Relaxed point defects in BaP15Hf12 (P-62m)

Each is one defect in a periodic cell, named by the atoms that it adds and removes. Nearby atoms may have rearranged, and its site needn't be the most stable one. Unless it was free, the lattice is the bulk crystal's, which may come from another functional.

One interstitial He atom (BaHeHf12P15), relaxed in r2SCAN with the lattice free:
29
Lattice="3.2079 5.5563 0 3.2079 -5.5563 0 0 0 -16.9795" pbc="T T T"
P 2.133 -3.686 -14.569
P 5.334 -1.867 -14.569
P 2.158 -0.004 -14.569
Hf 4.283 0.002 -13.195
Hf 1.068 1.846 -13.195
Hf 4.273 3.708 -13.195
P 3.208 -1.852 -11.568
P 0 0 -11.562
P 3.208 1.852 -11.567
Hf 2.138 -3.703 -10.075
Hf 2.14 0 -10.075
Hf 2.138 3.703 -10.075
P 1.069 -1.852 -8.49
P 4.278 0 -8.49
P 1.069 1.852 -8.49
Hf 2.138 -3.703 -6.905
Hf 2.14 0 -6.905
Hf 2.138 3.703 -6.905
P 3.208 -1.852 -5.412
P 0 0 -5.418
P 3.208 1.852 -5.413
Hf 4.283 0.002 -3.784
Hf 1.068 1.846 -3.784
Hf 4.273 3.708 -3.784
P 2.133 -3.686 -2.411
P 5.334 -1.867 -2.411
P 2.158 -0.004 -2.411
Ba 0 0 0
He 3.208 1.852 0
